Relaxed structures from a DFT study of anatase TiO2 with 2 In for Ti and 2 Sb for Ti in 8 formula units; lowest arrangement found, stress-free

They can include metastable forms, forms that only their symmetry keeps from distorting, and reference structures, such as a clean host or a free molecule. Many lattices were held, and may come from another functional. Learned potentials proposed many of the starting structures, and made any amorphous part.

A crystal, started in the anatase structure (InTi2SbO8), loosely relaxed in PBEsol with the lattice free:
{"group": "P2_1", "cell": {"a": 5.415, "b": 5.412, "c": 10.465, "beta": 90.39}, "sites": [["In", "2a", 0.2435, 0.7536, 0.9828], ["O", "2a", 0.0125, 0.9885, 0.5387], ["O", "2a", 0.015, 0.5185, 0.0806], ["O", "2a", 0.2421, 0.7541, 0.7747], ["O", "2a", 0.244, 0.7586, 0.2601], ["O", "2a", 0.2506, 0.2608, 0.3106], ["O", "2a", 0.2515, 0.2457, 0.6891], ["O", "2a", 0.4856, 0.9896, 0.0768], ["O", "2a", 0.4861, 0.5164, 0.5418], ["Sb", "2a", 0.495, 0.509, 0.7339], ["Ti", "2a", 0.0162, 0.5202, 0.263], ["Ti", "2a", 0.2369, 0.2471, 0.5001]]}

A crystal, started in the anatase structure (InTi2SbO8), relaxed in PBEsol with the lattice free:
{"group": "P222_1", "cell": {"a": 5.471, "b": 5.481, "c": 10.125}, "sites": [["In", "2b", 0.2439, 0.5, 0.5], ["O", "4e", 0.0129, 0.2326, 0.9432], ["O", "4e", 0.2463, 0.0007, 0.2073], ["O", "4e", 0.2473, 0.4948, 0.7141], ["O", "4e", 0.4879, 0.2363, 0.0538], ["Sb", "2d", 0.5, 0.2527, 0.25], ["Ti", "2a", 0.2408, 0, 0], ["Ti", "2c", 0, 0.2413, 0.75]]}

A crystal, started in the anatase structure (InTi2SbO8), relaxed in r2SCAN+rVV10 with the lattice free:
{"group": "P222_1", "cell": {"a": 5.464, "b": 5.476, "c": 10.062}, "sites": [["In", "2b", 0.2442, 0.5, 0.5], ["O", "4e", 0.0126, 0.2333, 0.9444], ["O", "4e", 0.2473, 0.0008, 0.2091], ["O", "4e", 0.2481, 0.4963, 0.7159], ["O", "4e", 0.4888, 0.2365, 0.0534], ["Sb", "2d", 0.5, 0.2518, 0.25], ["Ti", "2a", 0.241, 0, 0], ["Ti", "2c", 0, 0.2428, 0.75]]}

A crystal, started in the anatase structure (InTi2SbO8), relaxed in LDA with the lattice free:
{"group": "P222_1", "cell": {"a": 5.423, "b": 5.434, "c": 10.049}, "sites": [["In", "2b", 0.2439, 0.5, 0.5], ["O", "4e", 0.0125, 0.2331, 0.9434], ["O", "4e", 0.2462, 0.0005, 0.207], ["O", "4e", 0.2472, 0.4947, 0.7145], ["O", "4e", 0.4885, 0.2365, 0.0534], ["Sb", "2d", 0.5, 0.2522, 0.25], ["Ti", "2a", 0.241, 0, 0], ["Ti", "2c", 0, 0.2425, 0.75]]}
